Relaxed crystal structures

ScRhCu2 (P42/mmc), relaxed in r2SCAN:
{"group": "P4_2/mmc", "cell": {"a": 3.889, "c": 7.48}, "sites": [["Sc", "2c", 0, 0.5, 0], ["Rh", "2e", 0, 0, 0.25], ["Cu", "2d", 0, 0.5, 0.5], ["Cu", "2f", 0.5, 0.5, 0.25]]}

ScRhCu2 (F-43m), relaxed in r2SCAN:
{"group": "F-43m", "cell": {"a": 6.112}, "sites": [["Sc", "4a", 0, 0, 0], ["Rh", "4c", 0.25, 0.25, 0.25], ["Cu", "4b", 0.5, 0.5, 0.5], ["Cu", "4d", 0.75, 0.75, 0.75]]}

ScRhCu2 (P4mm), relaxed in r2SCAN:
{"group": "P4mm", "cell": {"a": 3.157, "c": 11.45}, "sites": [["Sc", "1a", 0, 0, 0], ["Rh", "1b", 0.5, 0.5, 0.1342], ["Sc", "1a", 0, 0, 0.2843], ["Rh", "1b", 0.5, 0.5, 0.4132], ["Cu", "1a", 0, 0, 0.5373], ["Cu", "1b", 0.5, 0.5, 0.642], ["Cu", "1a", 0, 0, 0.7526], ["Cu", "1b", 0.5, 0.5, 0.8565]]}

ScRhCu2 (P63mc), relaxed in r2SCAN:
{"group": "P6_3mc", "cell": {"a": 4.152, "c": 8.114}, "sites": [["Sc", "2b", "1/3", "2/3", 0.25], ["Rh", "2b", "1/3", "2/3", 0.5859], ["Cu", "2b", "1/3", "2/3", 0.9203], ["Cu", "2a", 0, 0, -0.0075]]}

ScRhCu2 (P3), relaxed in r2SCAN:
{"group": "P3", "cell": {"a": 4.464, "c": 58.753}, "sites": [["Sc", "1a", 0, 0, 0], ["Rh", "1b", "1/3", "2/3", 0.0214], ["Sc", "1c", "2/3", "1/3", 0.0347], ["Rh", "1a", 0, 0, 0.0515], ["Sc", "1b", "1/3", "2/3", 0.0675], ["Rh", "1c", "2/3", "1/3", 0.0837], ["Sc", "1a", 0, 0, 0.0994], ["Rh", "1b", "1/3", "2/3", 0.1158], ["Sc", "1c", "2/3", "1/3", 0.1316], ["Rh", "1a", 0, 0, 0.1477], ["Sc", "1b", "1/3", "2/3", 0.1637], ["Rh", "1c", "2/3", "1/3", 0.1798], ["Sc", "1a", 0, 0, 0.1958], ["Rh", "1b", "1/3", "2/3", 0.2119], ["Sc", "1c", "2/3", "1/3", 0.2279], ["Rh", "1a", 0, 0, 0.244], ["Sc", "1b", "1/3", "2/3", 0.26], ["Rh", "1c", "2/3", "1/3", 0.2761], ["Sc", "1a", 0, 0, 0.2921], ["Rh", "1b", "1/3", "2/3", 0.3081], ["Sc", "1c", "2/3", "1/3", 0.3242], ["Rh", "1a", 0, 0, 0.3402], ["Sc", "1b", "1/3", "2/3", 0.3563], ["Rh", "1c", "2/3", "1/3", 0.3723], ["Sc", "1a", 0, 0, 0.3884], ["Rh", "1b", "1/3", "2/3", 0.4044], ["Sc", "1c", "2/3", "1/3", 0.4206], ["Rh", "1a", 0, 0, 0.4363], ["Sc", "1b", "1/3", "2/3", 0.4528], ["Rh", "1c", "2/3", "1/3", 0.4683], ["Sc", "1a", 0, 0, 0.4847], ["Rh", "1b", "1/3", "2/3", 0.5004], ["Sc", "1c", "2/3", "1/3", 0.5176], ["Rh", "1a", 0, 0, 0.5305], ["Sc", "1b", "1/3", "2/3", 0.5529], ["Rh", "1c", "2/3", "1/3", 0.564], ["Cu", "1a", 0, 0, 0.5722], ["Cu", "3d", 0.3469, -0.0017, 0.6027], ["Cu", "3d", 0.6676, -0.0009, 0.6373], ["Cu", "1a", 0, 0, 0.6719], ["Cu", "1b", "1/3", "2/3", 0.6719], ["Cu", "1c", "2/3", "1/3", 0.672], ["Cu", "3d", 0.3328, -0.0007, 0.7065], ["Cu", "3d", 0.6667, 0.0006, 0.7411], ["Cu", "1a", 0, 0, 0.7757], ["Cu", "1b", "1/3", "2/3", 0.7757], ["Cu", "1c", "2/3", "1/3", 0.7759], ["Cu", "3d", 0.3326, -0.001, 0.8104], ["Cu", "3d", 0.6668, 0.0011, 0.845], ["Cu", "1a", 0, 0, 0.8796], ["Cu", "1b", "1/3", "2/3", 0.8795], ["Cu", "1c", "2/3", "1/3", 0.8799], ["Cu", "3d", 0.332, -0.0025, 0.9143], ["Cu", "3d", 0.6788, 0.0114, 0.9489], ["Cu", "1b", "1/3", "2/3", 0.98], ["Cu", "1c", "2/3", "1/3", 0.9847]]}

ScRhCu2 (P2/m), relaxed in r2SCAN:
{"group": "P2/m", "cell": {"a": 4.468, "b": 12.654, "c": 20.025, "beta": 96.47}, "sites": [["Sc", "1a", 0, 0, 0], ["Sc", "1b", 0, 0.5, 0], ["Sc", "2i", 0, 0.25, 0], ["Rh", "2j", 0.5, 0.1251, 0], ["Rh", "2j", 0.5, 0.375, 0], ["Sc", "2m", 0.5525, 0, 0.116], ["Sc", "2n", 0.5641, 0.5, 0.1162], ["Sc", "4o", 0.5585, 0.25, 0.1165], ["Rh", "4o", 0.0543, 0.1251, 0.1153], ["Rh", "4o", 0.0614, 0.3749, 0.1155], ["Sc", "2m", 0.1025, 0, 0.2305], ["Sc", "2n", 0.129, 0.5, 0.231], ["Sc", "4o", 0.1165, 0.2499, 0.2317], ["Rh", "4o", 0.6072, 0.1244, 0.2301], ["Rh", "4o", 0.625, 0.3754, 0.2302], ["Cu", "2m", 0.4704, 0, 0.343], ["Cu", "4o", 0.4449, 0.1971, 0.3462], ["Cu", "4o", 0.3961, 0.3971, 0.3447], ["Cu", "4o", 0.9559, 0.1032, 0.3449], ["Cu", "4o", 0.9086, 0.3033, 0.3469], ["Cu", "2n", 0.8748, 0.5, 0.344], ["Cu", "2m", 0.8208, 0, 0.4482], ["Cu", "4o", 0.8141, 0.1987, 0.4493], ["Cu", "4o", 0.8007, 0.4, 0.4496], ["Cu", "4o", 0.3175, 0.0981, 0.4481], ["Cu", "4o", 0.307, 0.2977, 0.4482], ["Cu", "2n", 0.2988, 0.5, 0.4471]]}

ScRhCu2 (Pma2), relaxed in r2SCAN:
{"group": "Pma2", "cell": {"a": 4.35, "b": 4.492, "c": 57.655}, "sites": [["Sc", "2c", 0.25, 0.2584, 0], ["Rh", "2c", 0.25, 0.752, 0.0281], ["Sc", "2c", 0.25, 0.2507, 0.0573], ["Rh", "2c", 0.25, 0.7503, 0.0859], ["Sc", "2c", 0.25, 0.2501, 0.1146], ["Rh", "2c", 0.25, 0.75, 0.1432], ["Sc", "2c", 0.25, 0.25, 0.1717], ["Rh", "2c", 0.25, 0.75, 0.2004], ["Sc", "2c", 0.25, 0.25, 0.2289], ["Rh", "2c", 0.25, 0.75, 0.2575], ["Sc", "2c", 0.25, 0.25, 0.2861], ["Rh", "2c", 0.25, 0.75, 0.3146], ["Sc", "2c", 0.25, 0.25, 0.3433], ["Rh", "2c", 0.25, 0.75, 0.3718], ["Sc", "2c", 0.25, 0.25, 0.4004], ["Rh", "2c", 0.25, 0.7501, 0.4288], ["Sc", "2c", 0.25, 0.2504, 0.4577], ["Rh", "2c", 0.25, 0.7515, 0.4855], ["Sc", "2c", 0.25, 0.2573, 0.5149], ["Rh", "2c", 0.25, 0.7808, 0.5412], ["Cu", "2c", 0.25, 0.3139, 0.566], ["Cu", "2c", 0.25, 0.8262, 0.5867], ["Cu", "2c", 0.25, 0.3335, 0.6084], ["Cu", "2c", 0.25, 0.8371, 0.6296], ["Cu", "2c", 0.25, 0.3392, 0.651], ["Cu", "2c", 0.25, 0.8402, 0.6723], ["Cu", "2c", 0.25, 0.3407, 0.6936], ["Cu", "2c", 0.25, 0.8413, 0.715], ["Cu", "2c", 0.25, 0.3415, 0.7363], ["Cu", "2c", 0.25, 0.8414, 0.7577], ["Cu", "2c", 0.25, 0.3413, 0.7789], ["Cu", "2c", 0.25, 0.8414, 0.8003], ["Cu", "2c", 0.25, 0.3415, 0.8215], ["Cu", "2c", 0.25, 0.8413, 0.8429], ["Cu", "2c", 0.25, 0.3406, 0.8641], ["Cu", "2c", 0.25, 0.8397, 0.8854], ["Cu", "2c", 0.25, 0.3384, 0.9068], ["Cu", "2c", 0.25, 0.835, 0.9278], ["Cu", "2c", 0.25, 0.3276, 0.9499], ["Cu", "2c", 0.25, 0.8128, 0.9699]]}

ScRhCu2 (P3), relaxed in r2SCAN:
{"group": "P3", "cell": {"a": 4.459, "c": 65.575}, "sites": [["Sc", "1a", 0, 0, 0], ["Rh", "1b", "1/3", "2/3", 0.0159], ["Sc", "1c", "2/3", "1/3", 0.0309], ["Rh", "1a", 0, 0, 0.0445], ["Sc", "1b", "1/3", "2/3", 0.0587], ["Rh", "1c", "2/3", "1/3", 0.0737], ["Sc", "1a", 0, 0, 0.0877], ["Rh", "1b", "1/3", "2/3", 0.1023], ["Sc", "1c", "2/3", "1/3", 0.1166], ["Rh", "1a", 0, 0, 0.131], ["Sc", "1b", "1/3", "2/3", 0.1454], ["Rh", "1c", "2/3", "1/3", 0.1598], ["Sc", "1a", 0, 0, 0.1742], ["Rh", "1b", "1/3", "2/3", 0.1886], ["Sc", "1c", "2/3", "1/3", 0.203], ["Rh", "1a", 0, 0, 0.2174], ["Sc", "1b", "1/3", "2/3", 0.2317], ["Rh", "1c", "2/3", "1/3", 0.2461], ["Sc", "1a", 0, 0, 0.2605], ["Rh", "1b", "1/3", "2/3", 0.2749], ["Sc", "1c", "2/3", "1/3", 0.2893], ["Rh", "1a", 0, 0, 0.3037], ["Sc", "1b", "1/3", "2/3", 0.3181], ["Rh", "1c", "2/3", "1/3", 0.3325], ["Sc", "1a", 0, 0, 0.3469], ["Rh", "1b", "1/3", "2/3", 0.3613], ["Sc", "1c", "2/3", "1/3", 0.3757], ["Rh", "1a", 0, 0, 0.39], ["Sc", "1b", "1/3", "2/3", 0.4045], ["Rh", "1c", "2/3", "1/3", 0.4188], ["Sc", "1a", 0, 0, 0.4333], ["Rh", "1b", "1/3", "2/3", 0.4475], ["Sc", "1c", "2/3", "1/3", 0.4622], ["Rh", "1a", 0, 0, 0.476], ["Sc", "1b", "1/3", "2/3", 0.4911], ["Rh", "1c", "2/3", "1/3", 0.5049], ["Sc", "1a", 0, 0, 0.5194], ["Rh", "1b", "1/3", "2/3", 0.5327], ["Sc", "1c", "2/3", "1/3", 0.5509], ["Rh", "1a", 0, 0, 0.5585], ["Cu", "3d", 0.3414, -0.0009, 0.5895], ["Cu", "3d", 0.6673, 0.0001, 0.6206], ["Cu", "1a", 0, 0, 0.6516], ["Cu", "1b", "1/3", "2/3", 0.6515], ["Cu", "1c", "2/3", "1/3", 0.6516], ["Cu", "3d", 0.3337, -0.0003, 0.6826], ["Cu", "3d", 0.6671, 0.0002, 0.7137], ["Cu", "1a", 0, 0, 0.7448], ["Cu", "1b", "1/3", "2/3", 0.7447], ["Cu", "1c", "2/3", "1/3", 0.7448], ["Cu", "3d", 0.3335, -0.0005, 0.7758], ["Cu", "3d", 0.6672, 0.0005, 0.8069], ["Cu", "1a", 0, 0, 0.838], ["Cu", "1b", "1/3", "2/3", 0.8378], ["Cu", "1c", "2/3", "1/3", 0.838], ["Cu", "3d", 0.3335, -0.0009, 0.869], ["Cu", "3d", 0.6679, 0.0012, 0.9001], ["Cu", "1a", 0, 0, 0.9313], ["Cu", "1b", "1/3", "2/3", 0.9308], ["Cu", "1c", "2/3", "1/3", 0.9312], ["Cu", "3d", 0.3299, -0.007, 0.9622], ["Cu", "1c", "2/3", "1/3", 0.9913]]}

ScRhCu2 (P4), relaxed in r2SCAN:
{"group": "P4", "cell": {"a": 7.104, "c": 22.81}, "sites": [["Sc", "1a", 0, 0, 0.005], ["Sc", "4d", 0.4103, 0.1997, 0.0039], ["Rh", "1b", 0.5, 0.5, 0.0742], ["Rh", "4d", 0.1009, 0.2985, 0.0746], ["Sc", "1a", 0, 0, 0.1478], ["Sc", "4d", 0.4004, 0.1996, 0.1477], ["Rh", "1b", 0.5, 0.5, 0.218], ["Rh", "4d", 0.1002, 0.3, 0.2183], ["Sc", "1a", 0, 0, 0.2901], ["Sc", "4d", 0.3999, 0.2001, 0.2907], ["Rh", "1b", 0.5, 0.5, 0.359], ["Rh", "4d", 0.0998, 0.3011, 0.359], ["Sc", "1a", 0, 0, 0.4307], ["Sc", "4d", 0.4002, 0.2029, 0.4347], ["Rh", "1b", 0.5, 0.5, 0.4941], ["Rh", "4d", 0.0826, 0.2956, 0.4944], ["Cu", "1a", 0, 0, 0.5721], ["Cu", "1b", 0.5, 0.5, 0.5983], ["Cu", "2c", 0, 0.5, 0.5839], ["Cu", "4d", 0.2652, 0.2514, 0.5843], ["Cu", "4d", 0.2454, -0.0017, 0.6607], ["Cu", "4d", 0.2417, 0.4988, 0.6657], ["Cu", "1a", 0, 0, 0.742], ["Cu", "1b", 0.5, 0.5, 0.7422], ["Cu", "2c", 0, 0.5, 0.7433], ["Cu", "4d", 0.2488, 0.2495, 0.7425], ["Cu", "4d", 0.2534, 0.0022, 0.8202], ["Cu", "4d", 0.2542, 0.5022, 0.823], ["Cu", "1a", 0, 0, 0.8929], ["Cu", "1b", 0.5, 0.5, 0.9113], ["Cu", "2c", 0, 0.5, 0.9002], ["Cu", "4d", 0.2392, 0.2517, 0.9011]]}

ScRhCu2 (P1), no spin, relaxed in r2SCAN:
{"group": "P1", "cell": {"a": 7.108, "b": 7.107, "c": 22.859, "alpha": 85.57, "beta": 88.7, "gamma": 90}, "sites": [["Sc", "1a", 0, 0, 0.004], ["Sc", "1a", 0.4117, 0.1964, 0.0033], ["Sc", "1a", 0.7999, 0.4086, 0.0032], ["Sc", "1a", 0.5907, 0.7967, 0.0034], ["Sc", "1a", 0.1992, 0.5877, 0.0037], ["Sc", "1a", -0.0102, -0.0378, 0.1473], ["Sc", "1a", 0.3902, 0.1616, 0.1472], ["Sc", "1a", 0.7902, 0.3626, 0.1472], ["Sc", "1a", 0.5893, 0.7625, 0.1471], ["Sc", "1a", 0.1893, 0.5617, 0.1473], ["Sc", "1a", -0.0209, -0.0734, 0.2903], ["Sc", "1a", 0.3794, 0.1265, 0.2902], ["Sc", "1a", 0.7795, 0.3268, 0.29], ["Sc", "1a", 0.5792, 0.7264, 0.2898], ["Sc", "1a", 0.1793, 0.5264, 0.2906], ["Sc", "1a", -0.0301, -0.1073, 0.4342], ["Sc", "1a", 0.3672, 0.089, 0.4342], ["Sc", "1a", 0.7722, 0.291, 0.4326], ["Sc", "1a", 0.5659, 0.6904, 0.4316], ["Sc", "1a", 0.1684, 0.4899, 0.4353], ["Rh", "1a", 0.4948, 0.48, 0.0739], ["Rh", "1a", 0.096, 0.2789, 0.0741], ["Rh", "1a", 0.6969, 0.0812, 0.074], ["Rh", "1a", 0.8942, 0.6823, 0.074], ["Rh", "1a", 0.2936, 0.8793, 0.074], ["Rh", "1a", 0.4845, 0.4446, 0.2176], ["Rh", "1a", 0.0849, 0.2445, 0.2178], ["Rh", "1a", 0.6848, 0.0448, 0.2177], ["Rh", "1a", 0.8846, 0.6448, 0.2178], ["Rh", "1a", 0.2843, 0.8444, 0.2178], ["Rh", "1a", 0.4739, 0.4083, 0.3587], ["Rh", "1a", 0.0752, 0.2096, 0.3585], ["Rh", "1a", 0.6743, 0.0098, 0.3581], ["Rh", "1a", 0.8748, 0.6102, 0.3588], ["Rh", "1a", 0.2733, 0.8094, 0.3584], ["Rh", "1a", 0.4815, 0.3675, 0.4953], ["Rh", "1a", 0.0655, 0.1869, 0.4934], ["Rh", "1a", 0.6618, -0.0256, 0.4917], ["Rh", "1a", 0.8488, 0.5872, 0.4953], ["Rh", "1a", 0.2642, 0.7629, 0.4931], ["Cu", "1a", 0.0317, 0.0724, 0.5944], ["Cu", "1a", 0.5314, 0.5995, 0.5749], ["Cu", "1a", 0.0519, 0.5941, 0.5826], ["Cu", "1a", 0.5313, 0.0934, 0.5838], ["Cu", "1a", 0.2683, 0.3287, 0.5826], ["Cu", "1a", 0.7924, 0.3267, 0.5764], ["Cu", "1a", 0.2889, 0.8496, 0.5921], ["Cu", "1a", 0.7943, 0.8301, 0.5839], ["Cu", "1a", 0.2843, 0.0739, 0.6666], ["Cu", "1a", 0.773, 0.0679, 0.6635], ["Cu", "1a", 0.0258, 0.3213, 0.6629], ["Cu", "1a", 0.0282, 0.8077, 0.6665], ["Cu", "1a", 0.2854, 0.565, 0.6618], ["Cu", "1a", 0.779, 0.562, 0.659], ["Cu", "1a", 0.5312, 0.3243, 0.6589], ["Cu", "1a", 0.5374, 0.8148, 0.6624], ["Cu", "1a", 0.022, 0.0483, 0.7417], ["Cu", "1a", 0.527, 0.5466, 0.7419], ["Cu", "1a", 0.0234, 0.544, 0.7424], ["Cu", "1a", 0.5261, 0.0493, 0.7425], ["Cu", "1a", 0.2766, 0.3037, 0.7424], ["Cu", "1a", 0.7693, 0.2994, 0.7418], ["Cu", "1a", 0.2802, 0.795, 0.7418], ["Cu", "1a", 0.7725, 0.7918, 0.7424], ["Cu", "1a", 0.2724, 0.031, 0.8183], ["Cu", "1a", 0.7648, 0.0256, 0.8198], ["Cu", "1a", 0.0149, 0.281, 0.8194], ["Cu", "1a", 0.021, 0.7734, 0.8188], ["Cu", "1a", 0.2732, 0.5299, 0.8226], ["Cu", "1a", 0.7648, 0.524, 0.8239], ["Cu", "1a", 0.5172, 0.2819, 0.8233], ["Cu", "1a", 0.5221, 0.7735, 0.823], ["Cu", "1a", 0.0149, 0.009, 0.8917], ["Cu", "1a", 0.511, 0.5088, 0.9108], ["Cu", "1a", 0.0148, 0.5062, 0.8999], ["Cu", "1a", 0.5107, 0.0088, 0.8996], ["Cu", "1a", 0.2521, 0.2588, 0.8996], ["Cu", "1a", 0.7611, 0.2447, 0.902], ["Cu", "1a", 0.2635, 0.7695, 0.8993], ["Cu", "1a", 0.7764, 0.7565, 0.9016]]}

ScRhCu2 (Pma2), no spin, relaxed in r2SCAN:
{"group": "Pma2", "cell": {"a": 4.357, "b": 4.499, "c": 28.81}, "sites": [["Sc", "2c", 0.25, 0.2591, 0], ["Rh", "2c", 0.25, 0.7523, 0.0562], ["Sc", "2c", 0.25, 0.2507, 0.1144], ["Rh", "2c", 0.25, 0.7503, 0.1714], ["Sc", "2c", 0.25, 0.25, 0.2289], ["Rh", "2c", 0.25, 0.7501, 0.2856], ["Sc", "2c", 0.25, 0.2505, 0.3433], ["Rh", "2c", 0.25, 0.7515, 0.3989], ["Sc", "2c", 0.25, 0.2573, 0.4578], ["Rh", "2c", 0.25, 0.7814, 0.5102], ["Cu", "2c", 0.25, 0.3153, 0.5597], ["Cu", "2c", 0.25, 0.8275, 0.6012], ["Cu", "2c", 0.25, 0.3348, 0.6444], ["Cu", "2c", 0.25, 0.8379, 0.6868], ["Cu", "2c", 0.25, 0.3391, 0.7294], ["Cu", "2c", 0.25, 0.839, 0.772], ["Cu", "2c", 0.25, 0.3377, 0.8147], ["Cu", "2c", 0.25, 0.8344, 0.8569], ["Cu", "2c", 0.25, 0.327, 0.9007], ["Cu", "2c", 0.25, 0.8113, 0.9409]]}

ScRhCu2 (P3), relaxed in r2SCAN:
{"group": "P3", "cell": {"a": 4.462, "c": 62.135}, "sites": [["Sc", "1a", 0, 0, 0], ["Rh", "1b", "1/3", "2/3", 0.0168], ["Sc", "1c", "2/3", "1/3", 0.0326], ["Rh", "1a", 0, 0, 0.047], ["Sc", "1b", "1/3", "2/3", 0.062], ["Rh", "1c", "2/3", "1/3", 0.0777], ["Sc", "1a", 0, 0, 0.0926], ["Rh", "1b", "1/3", "2/3", 0.1079], ["Sc", "1c", "2/3", "1/3", 0.123], ["Rh", "1a", 0, 0, 0.1383], ["Sc", "1b", "1/3", "2/3", 0.1534], ["Rh", "1c", "2/3", "1/3", 0.1686], ["Sc", "1a", 0, 0, 0.1838], ["Rh", "1b", "1/3", "2/3", 0.199], ["Sc", "1c", "2/3", "1/3", 0.2142], ["Rh", "1a", 0, 0, 0.2294], ["Sc", "1b", "1/3", "2/3", 0.2446], ["Rh", "1c", "2/3", "1/3", 0.2597], ["Sc", "1a", 0, 0, 0.2749], ["Rh", "1b", "1/3", "2/3", 0.2901], ["Sc", "1c", "2/3", "1/3", 0.3053], ["Rh", "1a", 0, 0, 0.3205], ["Sc", "1b", "1/3", "2/3", 0.3357], ["Rh", "1c", "2/3", "1/3", 0.3508], ["Sc", "1a", 0, 0, 0.3661], ["Rh", "1b", "1/3", "2/3", 0.3812], ["Sc", "1c", "2/3", "1/3", 0.3965], ["Rh", "1a", 0, 0, 0.4115], ["Sc", "1b", "1/3", "2/3", 0.4269], ["Rh", "1c", "2/3", "1/3", 0.4418], ["Sc", "1a", 0, 0, 0.4573], ["Rh", "1b", "1/3", "2/3", 0.4721], ["Sc", "1c", "2/3", "1/3", 0.4876], ["Rh", "1a", 0, 0, 0.5024], ["Sc", "1b", "1/3", "2/3", 0.5187], ["Rh", "1c", "2/3", "1/3", 0.5309], ["Sc", "1a", 0, 0, 0.5521], ["Rh", "1b", "1/3", "2/3", 0.5626], ["Cu", "1c", "2/3", "1/3", 0.5704], ["Cu", "3d", 0.3184, -0.0135, 0.5993], ["Cu", "3d", 0.6679, 0.0019, 0.6321], ["Cu", "1a", 0, 0, 0.6649], ["Cu", "1b", "1/3", "2/3", 0.6649], ["Cu", "1c", "2/3", "1/3", 0.6648], ["Cu", "3d", 0.3335, 0.0004, 0.6976], ["Cu", "3d", 0.6667, -0.0002, 0.7304], ["Cu", "1a", 0, 0, 0.7632], ["Cu", "1b", "1/3", "2/3", 0.7633], ["Cu", "1c", "2/3", "1/3", 0.7631], ["Cu", "3d", 0.3335, 0.0007, 0.7961], ["Cu", "1a", 0, 0, 0.829], ["Cu", "1b", "1/3", "2/3", 0.8288], ["Cu", "1c", "2/3", "1/3", 0.829], ["Cu", "3d", 0.6655, -0.001, 0.8617], ["Cu", "3d", 0.3334, 0.0013, 0.8945], ["Cu", "1a", 0, 0, 0.9274], ["Cu", "1b", "1/3", "2/3", 0.9269], ["Cu", "1c", "2/3", "1/3", 0.9273], ["Cu", "3d", 0.6631, -0.0069, 0.9601], ["Cu", "1c", "2/3", "1/3", 0.9908]]}

ScRhCu2 (P21/m), relaxed in r2SCAN:
{"group": "P2_1/m", "cell": {"a": 4.498, "b": 4.354, "c": 34.584, "beta": 90.13}, "sites": [["Sc", "2e", 0.2385, 0.25, 0.2615], ["Sc", "2e", 0.2464, 0.25, 0.3571], ["Sc", "2e", 0.2438, 0.25, 0.7376], ["Sc", "2e", 0.2491, 0.25, 0.4524], ["Sc", "2e", 0.2508, 0.25, 0.5476], ["Sc", "2e", 0.2522, 0.25, 0.6427], ["Rh", "2e", 0.7026, 0.25, 0.2186], ["Rh", "2e", 0.7436, 0.25, 0.3103], ["Rh", "2e", 0.748, 0.25, 0.405], ["Rh", "2e", 0.75, 0.25, 0.5], ["Rh", "2e", 0.7514, 0.25, 0.595], ["Rh", "2e", 0.7525, 0.25, 0.6901], ["Cu", "2e", 0.1567, 0.25, 0.8934], ["Cu", "2e", 0.1583, 0.25, 0.9646], ["Cu", "2e", 0.1626, 0.25, 0.0357], ["Cu", "2e", 0.1702, 0.25, 0.1068], ["Cu", "2e", 0.163, 0.25, 0.8219], ["Cu", "2e", 0.1841, 0.25, 0.1778], ["Cu", "2e", 0.6571, 0.25, 0.9294], ["Cu", "2e", 0.6602, 0.25, 0.0004], ["Cu", "2e", 0.6576, 0.25, 0.8588], ["Cu", "2e", 0.6661, 0.25, 0.0717], ["Cu", "2e", 0.6764, 0.25, 0.1433], ["Cu", "2e", 0.6811, 0.25, 0.7889]]}
